Relaxed point defects in Tl3TmF6 (P21/c)

Each is one defect in a periodic cell, named by the atoms that it adds and removes. Nearby atoms may have rearranged, and its site needn't be the most stable one. Unless it was free, the lattice is the bulk crystal's, which may come from another functional.

Tm in place of one F atom (F47Tl24Tm9, charge +2), loosely relaxed in r2SCAN:
80
Lattice="-12.4828 0 -0.0632 -6.0887 6.9488 9.2053 6.0887 6.9488 -9.2053" pbc="T T T"
Tl 3.052 6.571 -6.779
Tl -2.872 5.97 -6.511
F 0.444 7.265 -6.546
F -7.163 5.372 -5.646
F -7.976 8.11 -5.003
F -0.959 5.04 -4.751
F -1.91 7.93 -4.831
Tm -6.252 6.946 -4.582
Tm -0.023 6.958 -4.5
Tl -3.212 10.373 -4.504
F -4.44 5.83 -4.395
F 1.863 5.968 -4.283
F 0.921 8.78 -3.947
F -5.224 8.624 -3.793
F -6.995 6.399 -2.721
Tl -9.493 7.495 -2.47
Tl -5.939 3.759 -2.421
Tl -0.134 3.877 -2.383
F -0.534 6.65 -2.442
F -8.625 3.06 -2.269
Tl -3.155 7.223 -2.324
Tl -6.252 10.771 -2.304
Tl -0.012 10.718 -2.228
F -2.597 2.953 -2.075
F -2.666 10.039 -2.053
F -8.839 10.195 -2.105
F -10.314 5.459 -0.892
F -4.147 5.191 -0.847
F -4.223 12.205 -0.683
F -10.577 12.154 -0.641
Tm -9.158 3.848 -0.461
F -5.041 2.406 -0.351
F -11.235 9.27 -0.428
F -10.901 2.399 -0.297
F -5.101 9.441 -0.236
Tm -3.196 3.451 -0.077
Tl -6.157 7.03 -0.07
Tm -9.461 10.41 -0.072
Tm -3.232 10.432 -0.021
Tl -0.232 13.702 0.013
Tl -6.224 13.831 0.014
F -1.322 4.439 0.134
Tl -12.545 6.925 0.076
F -7.373 4.605 0.184
F -7.682 11.533 0.279
F -1.384 11.494 0.259
F -8.52 1.863 0.578
F -8.395 8.665 0.558
F -2.23 8.669 0.61
F -2.247 1.689 0.695
Tm -10.327 1.76 1.601
F -9.928 3.795 1.669
F -3.867 4.013 1.881
F -10.111 10.736 1.947
F -3.853 10.913 1.957
Tl -12.643 10.067 2.2
Tl -6.374 10.071 2.178
Tl -6.255 3.154 2.28
Tl -9.223 6.687 2.337
Tl -2.951 6.637 2.379
Tl -13.26 3.02 2.47
F -5.5 7.459 2.556
F -11.704 7.467 2.69
F -7.094 5.188 3.852
F -13.398 5.165 4.026
F -7.99 7.973 4.246
F -14.204 7.99 4.37
Tm -6.129 6.959 4.546
Tl -3.138 10.347 4.477
Tl -3.206 3.574 4.637
Tm -12.369 6.912 4.64
Tl -9.312 10.152 4.597
F -4.256 5.946 4.8
F -10.55 5.792 4.867
F -5.144 8.733 5.232
F -11.267 8.582 5.394
F -13.005 6.501 6.639
F -6.675 6.486 6.551
Tl -15.566 7.196 6.735
Tl -9.3 7.122 6.882

Tm in place of one Tl atom (F48Tl23Tm9, charge +2), loosely relaxed in r2SCAN:
80
Lattice="-12.4828 0 -0.0632 -6.0887 6.9488 9.2053 6.0887 6.9488 -9.2053" pbc="T T T"
Tl 3.103 6.66 -7.099
Tl -3.151 6.784 -6.748
F -5.77 7.606 -6.525
F 0.757 7.519 -6.283
F -7.406 5.287 -5.616
F -1.033 5.244 -5.268
Tm -6.385 6.869 -4.668
F -8.433 7.77 -4.569
F -1.686 8.168 -4.611
Tm -0.048 6.884 -4.437
F -4.602 5.81 -4.34
F 1.846 5.784 -4.008
F -5.511 8.47 -3.616
F 1.333 8.191 -3.255
F -7.409 6.197 -2.806
Tm -9.404 7.021 -2.78
F -0.753 6.33 -2.508
Tl -0.222 3.632 -2.385
Tl -3.302 7.331 -2.279
Tl -6.041 10.734 -2.296
Tl -0.017 10.757 -2.286
Tl -6.075 3.678 -2.21
F -2.845 10.169 -2.189
F -8.651 2.998 -2.105
F -2.887 3.211 -2.12
F -9.905 11.503 -1.803
F -8.797 8.715 -1.651
F -9.845 5.619 -1.225
F -4.275 12.247 -0.623
F -11.225 2.696 -0.477
F -4.23 5.303 -0.398
F -11.299 9.411 -0.27
F -4.94 9.378 -0.252
Tm -9.335 3.666 -0.206
Tm -9.352 10.281 -0.161
Tl -12.377 0.176 -0.052
F -4.988 2.376 -0.118
Tm -3.125 10.498 -0.095
Tm -3.158 3.498 -0.002
Tl -12.49 7.003 0.006
Tl -6.326 6.977 -0.023
F -7.486 11.311 -0.024
Tl -6.361 13.772 -0.004
F -1.301 4.534 0.121
F -1.293 11.609 0.064
F -7.437 4.553 0.208
F -2.027 1.691 0.309
F -2.015 8.75 0.415
F -8.542 1.982 0.785
F -8.48 8.905 1.194
F -10.17 11.451 1.4
F -10.213 4.433 1.578
F -3.622 10.964 1.92
Tl -12.527 10.233 2.022
Tl -12.516 3.375 2.057
F -3.494 3.826 2.086
Tl -6.278 3.104 2.159
Tl -6.237 10.104 2.191
Tl -3.034 6.645 2.312
Tl -9.242 6.739 2.49
F -5.689 7.298 2.527
F -11.803 7.448 2.654
F -13.448 5.212 3.912
F -7.242 5.16 4.156
Tl -9.302 3.526 4.421
F -14.289 7.92 4.401
Tl -9.383 10.329 4.431
Tl -15.452 10.267 4.47
Tl -15.435 3.689 4.64
Tm -12.403 6.943 4.635
Tm -6.136 6.934 4.594
F -7.93 8.089 4.556
F -4.259 5.891 4.678
F -10.621 5.797 4.958
F -5.027 8.672 5.135
F -11.305 8.644 5.32
F -6.486 6.548 6.668
F -13.001 6.557 6.664
Tl -15.61 7.211 6.755
Tl -9.274 7.275 6.867

Tl in place of one F atom (F47Tl25Tm8, charge +2), relaxed in r2SCAN:
80
Lattice="-12.4828 0 -0.0632 -6.0887 6.9488 9.2053 6.0887 6.9488 -9.2053" pbc="T T T"
Tl 3.1 6.628 -6.883
Tl -3.091 6.716 -6.848
F 0.38 7.366 -6.69
F -5.612 7.582 -6.591
F -7.323 5.321 -5.632
F -1.156 5.164 -5.318
F -8.158 8.036 -4.931
Tl -3.19 3.524 -4.675
Tm -6.319 6.938 -4.674
Tm -0.09 6.877 -4.656
F -1.905 7.997 -4.731
Tl -3.238 10.416 -4.624
F 1.772 5.829 -4.541
F -4.487 5.883 -4.372
Tl -9.494 10.024 -4.169
F 0.999 8.573 -3.915
F -5.328 8.609 -3.798
F -7.085 6.316 -2.781
F -0.554 6.321 -2.65
Tl -9.638 6.918 -2.451
Tl -3.202 7.291 -2.468
Tl 0.087 3.655 -2.272
Tl 0.02 10.773 -2.253
Tl -6.098 3.908 -2.056
F -2.586 10.072 -2.075
Tl -6.124 10.651 -2.121
F -8.658 2.946 -1.992
F -2.564 3.232 -1.991
F -8.617 9.536 -1.794
F -10.242 12.053 -1.091
F -10.432 5.063 -0.822
F -4.235 12.162 -0.645
F -4.243 5.261 -0.482
F -11.249 9.444 -0.269
Tl -6.822 7.216 -0.235
F -11.15 2.368 -0.15
F -4.884 2.382 -0.07
Tl -12.392 6.957 -0.079
F -4.713 9.122 -0.1
Tm -3.061 10.517 -0.052
Tl -6.253 0.082 -0.037
Tm -9.29 3.443 -0.025
Tm -9.383 10.443 0.011
Tl -12.264 13.804 0.001
Tm -3.088 3.512 0.054
F -7.514 11.469 0.235
F -1.229 11.561 0.178
F -7.571 4.688 0.255
F -1.814 1.869 0.523
F -1.492 4.849 0.533
F -1.908 8.78 0.494
F -8.194 1.783 0.723
F -8.49 8.818 1.062
Tl -3.73 7.138 1.242
F -10.158 11.192 1.848
F -9.926 3.935 1.95
F -3.546 10.855 1.993
Tl -12.395 3.031 2.061
F -3.618 3.835 2.131
Tl -12.575 10.13 2.108
Tl -6.245 3.212 2.281
Tl -6.239 10.202 2.277
Tl -9.092 6.537 2.497
F -6.007 7.362 2.456
F -11.811 7.108 2.689
Tl -14.549 5.472 3.196
F -7.163 5.163 4.122
F -14.017 8.086 4.36
F -4.211 5.966 4.598
Tm -6.111 6.967 4.561
F -7.98 8.002 4.593
Tl -15.378 10.405 4.561
Tm -12.14 7.189 4.731
F -10.442 5.968 4.998
F -5.048 8.757 5.044
F -11.216 8.757 5.654
F -13.251 5.901 5.946
F -6.439 6.6 6.643
Tl -15.569 7.228 6.665
Tl -9.035 7.343 6.982

Tl in place of one F atom (F47Tl25Tm8, charge +4), loosely relaxed in r2SCAN:
80
Lattice="-12.4828 0 -0.0632 -6.0887 6.9488 9.2053 6.0887 6.9488 -9.2053" pbc="T T T"
Tl -3.002 6.688 -6.838
Tl 3.027 6.687 -6.828
F 0.365 7.319 -6.684
F -5.633 7.587 -6.672
F -7.38 5.224 -5.652
F -1.073 5.193 -5.098
Tm -6.23 6.725 -4.753
F -1.885 8.053 -4.8
F -7.842 8.168 -4.81
Tm -0.03 6.991 -4.611
Tl -6.504 10.244 -4.621
F -4.397 5.732 -4.497
F 1.853 5.974 -4.454
F 0.964 8.862 -4.211
F -5.13 8.475 -4.009
F -6.911 6.281 -2.804
F -0.447 6.647 -2.541
Tl 0.114 3.822 -2.417
Tl -9.4 7.177 -2.449
Tl -3.152 7.19 -2.403
Tl -0.064 10.692 -2.258
F -8.94 3.071 -2.126
F -2.663 9.869 -2.08
Tl -6.459 10.943 -1.98
Tl -6.02 3.912 -1.943
F -8.614 9.798 -1.909
F -2.317 3.051 -1.838
F -4.579 12.034 -1.164
F -10.393 12.017 -0.894
F -10.402 5.307 -0.678
F -5.307 9.547 -0.475
F -3.949 5.25 -0.404
F -11.232 9.318 -0.342
Tm -3.357 10.493 -0.163
F -4.628 2.303 -0.107
F -11.333 2.488 -0.077
Tm -9.351 3.542 -0.111
Tl -6.343 7.082 -0.058
F -7.477 11.448 -0.056
Tl -12.365 13.623 -0.071
Tl -6.263 0.251 -0.032
Tl -12.421 6.913 -0.046
Tm -9.428 10.346 0.011
F -1.587 11.635 -0.01
Tm -2.918 3.51 0.163
F -7.571 4.615 0.23
F -8.311 1.819 0.571
F -1.018 4.486 0.614
F -2.49 8.786 0.687
F -8.414 8.65 0.804
F -1.632 1.871 0.867
F -3.991 11.181 1.755
Tl -12.327 2.909 1.862
F -10.11 3.812 1.904
Tl -12.708 10.123 1.911
F -9.947 11.003 1.949
Tl -6.239 3.191 2.206
F -3.553 3.819 2.182
Tl -3.141 6.738 2.223
Tl -9.314 6.624 2.303
Tl -6.321 10.202 2.348
F -5.653 7.421 2.512
F -11.621 7.862 2.891
F -7.089 5.096 3.936
F -14.251 7.916 4.31
F -11.371 5.472 4.396
Tm -6.203 6.941 4.533
F -8.172 7.776 4.46
Tl -9.257 10.381 4.503
Tl -3.059 10.423 4.523
Tl -9.074 3.478 4.566
Tl -3.322 3.562 4.697
F -4.34 5.894 4.769
Tm -12.338 7.28 4.773
F -5.243 8.775 5.089
F -11.237 8.612 5.859
F -13.209 6.233 6.448
F -6.558 6.525 6.602
Tl -15.75 7.265 6.747
Tl -9.049 7.417 7.044

Tl in place of one F atom (F47Tl25Tm8, charge +3, atomic moments summing to 0.9 μB), loosely relaxed in r2SCAN:
80
Lattice="-12.4828 0 -0.0632 -6.0887 6.9488 9.2053 6.0887 6.9488 -9.2053" pbc="T T T"
Tl -3.071 6.691 -6.829
Tl 2.982 6.729 -6.837
F 0.223 7.278 -6.712
F -5.649 7.578 -6.628
F -7.48 5.298 -5.633
F -1.176 5.137 -5.012
F -8.007 8.14 -4.889
Tl -9.428 3.515 -4.676
Tm -6.316 6.797 -4.726
F -1.974 7.997 -4.727
Tl -6.757 10.345 -4.659
Tm -0.114 6.935 -4.628
F 1.778 5.929 -4.537
F -4.51 5.743 -4.448
Tl 2.612 10.534 -4.423
F 0.912 8.764 -4.206
F -5.31 8.577 -3.96
F -7.032 6.311 -2.795
F -0.472 6.636 -2.532
Tl -9.518 7.21 -2.485
Tl 0.004 3.875 -2.354
Tl -3.187 7.214 -2.397
Tl -0.148 10.682 -2.259
F -8.603 3.021 -2.038
F -2.617 3.207 -2.002
Tl -6.038 3.923 -2.018
F -8.624 9.762 -2.01
F -2.753 9.891 -2.003
Tl -6.157 10.906 -1.813
F -10.302 12.045 -1.119
F -10.36 5.231 -0.742
F -4.334 12.11 -0.72
F -11.242 9.382 -0.359
F -11.169 2.41 -0.255
F -4.047 5.332 -0.252
Tl -6.342 0.216 -0.104
Tm -9.283 3.52 -0.097
Tl -6.396 7.089 -0.119
F -5.09 9.46 -0.074
Tm -9.387 10.397 -0.108
F -4.772 2.371 -0.041
Tl -12.41 6.971 0.007
Tm -3.168 10.438 0.022
F -1.361 11.547 0.025
Tl -12.215 13.615 -0.047
Tm -3.002 3.532 0.081
F -7.496 11.467 0.084
F -1.083 4.518 0.245
F -7.499 4.613 0.273
F -1.708 1.818 0.473
F -2.169 8.688 0.65
F -8.249 1.834 0.709
F -8.416 8.732 0.807
Tl -12.38 2.925 1.673
F -10.061 11.127 1.776
F -10.039 3.851 1.893
Tl -12.558 10.166 2.021
F -3.671 11.003 2.013
Tl -6.204 3.165 2.207
F -3.331 3.753 2.179
Tl -3.244 6.707 2.201
Tl -9.237 6.602 2.27
Tl -6.274 10.127 2.341
F -5.836 7.334 2.502
F -11.494 7.817 2.83
F -7.047 5.026 4.113
F -14.155 7.898 4.164
F -11.259 5.449 4.396
Tl -9.318 10.358 4.45
Tl -9.167 3.477 4.527
F -8.25 7.717 4.541
Tm -6.252 6.951 4.578
F -4.306 6.039 4.702
Tm -12.27 7.247 4.709
F -5.362 8.841 4.983
F -11.219 8.593 5.826
F -13.205 6.231 6.332
F -6.529 6.565 6.666
Tl -15.651 7.287 6.665
Tl -9.042 7.426 7.135

Tl in place of one F atom (F47Tl25Tm8, charge +1, atomic moments summing to 0.4 μB), loosely relaxed in r2SCAN:
80
Lattice="-12.4828 0 -0.0632 -6.0887 6.9488 9.2053 6.0887 6.9488 -9.2053" pbc="T T T"
Tl 3.036 6.661 -6.934
Tl -2.988 6.695 -6.821
F 0.288 7.408 -6.675
F -5.446 7.668 -6.473
F -7.279 5.359 -5.815
F -1.132 5.192 -5.189
F -8.072 8.083 -5.009
Tm -6.323 6.889 -4.679
F -1.936 7.973 -4.656
Tl -3.257 10.376 -4.693
Tl -9.258 3.565 -4.596
Tm -0.061 6.942 -4.619
F 1.787 5.884 -4.529
F -4.538 5.768 -4.304
Tl -9.33 10.18 -4.25
F 0.99 8.741 -4.13
F -5.377 8.462 -3.58
F -7.228 6.14 -2.893
F -0.408 6.488 -2.563
Tl -3.228 7.259 -2.472
Tl -9.684 7.129 -2.437
Tl -0.039 10.745 -2.298
Tl 0.146 3.717 -2.238
Tl -6.065 10.743 -2.228
F -2.43 2.898 -2.079
F -2.824 10.249 -2.097
Tl -6.108 3.851 -2.017
F -8.726 2.906 -1.91
F -8.4 9.552 -1.691
F -10.239 11.92 -1.289
F -10.382 5.192 -0.804
F -4.045 4.956 -0.712
Tl -6.963 7.314 -0.34
F -11.142 9.298 -0.345
F -4.234 12.332 -0.339
Tl -6.365 0.06 -0.072
F -4.778 2.229 -0.068
F -11.129 2.394 -0.139
F -5.025 9.502 -0.121
Tm -2.926 3.263 -0.029
Tm -9.314 3.527 0.029
Tl -12.468 6.921 0.024
Tm -9.385 10.465 0.002
Tm -3.149 10.544 -0.018
F -1.26 11.53 0.13
Tl -12.121 13.721 0.1
F -1.178 4.476 0.153
F -7.53 4.7 0.236
F -2.143 8.692 0.336
F -7.609 11.575 0.388
F -1.757 1.557 0.491
F -8.208 1.957 0.944
Tl -4.083 6.941 0.959
F -8.512 8.966 1.252
F -10.365 11.319 1.695
F -10.048 4.11 1.944
F -3.347 3.711 2.034
Tl -12.644 10.091 2.037
Tl -12.456 3.073 2.133
F -3.454 10.776 2.077
Tl -6.103 3.218 2.25
Tl -6.195 10.167 2.309
Tl -9.102 6.622 2.508
F -6.218 7.227 2.478
F -11.758 7.29 2.774
Tl -2.13 5.829 3.022
F -7.175 5.075 4.338
F -4.229 5.886 4.523
F -14.02 8.14 4.461
Tl -9.244 10.387 4.463
Tm -6.106 6.919 4.576
F -8.022 7.891 4.66
Tm -12.165 7.185 4.816
F -5.046 8.735 4.903
F -10.628 5.774 5.033
F -11.091 8.721 5.62
F -13.188 6.296 6.418
F -6.288 6.626 6.695
Tl -15.656 7.315 6.651
Tl -8.964 7.151 6.997
